Relaxed crystal structures

Nb2SbO7F (Cmmm), relaxed in r2SCAN+rVV10:
{"group": "Cmmm", "cell": {"a": 6.434, "b": 10.706, "c": 3.811}, "sites": [["Nb", "4i", 0, 0.3041, 0], ["Sb", "2a", 0, 0, 0], ["O", "2d", 0, 0, 0.5], ["O", "4j", 0, 0.3212, 0.5], ["O", "8p", 0.1873, 0.1479, 0], ["F", "2b", 0.5, 0, 0]]}

NbOF3 (Cmcm), relaxed in r2SCAN+rVV10:
{"group": "Cmcm", "cell": {"a": 8.184, "b": 5.575, "c": 5.614}, "sites": [["Nb", "4c", 0, 0.2236, 0.25], ["O", "4a", 0, 0, 0], ["F", "4b", 0, 0.5, 0], ["F", "8g", 0.224, 0.2902, 0.25]]}

NbOF3 (Fmmm), relaxed in r2SCAN+rVV10:
{"group": "Fmmm", "cell": {"a": 7.888, "b": 11.476, "c": 5.881}, "sites": [["Nb", "8h", 0, 0.1483, 0], ["O", "8c", 0, 0.25, 0.25], ["F", "8i", 0, 0, 0.2064], ["F", "16o", 0.2351, 0.1242, 0]]}

NbO2F (Pma2), relaxed in r2SCAN+rVV10:
{"group": "Pma2", "cell": {"a": 5.626, "b": 5.606, "c": 3.785}, "sites": [["Nb", "2c", 0.25, 0.2252, 0.04], ["O", "2a", 0, 0, 0.0283], ["F", "2b", 0, 0.5, 0.0237], ["O", "2c", 0.25, 0.2797, 0.5271]]}

SbOF3 (Cmc21), relaxed in r2SCAN+rVV10:
{"group": "Cmc2_1", "cell": {"a": 8.837, "b": 5.38, "c": 5.432}, "sites": [["Sb", "4a", 0, 0.2239, 0.25], ["O", "4a", 0, 0.0721, 0.9361], ["F", "4a", 0, 0.5547, 0.0572], ["F", "8b", 0.207, 0.2858, 0.2609]]}
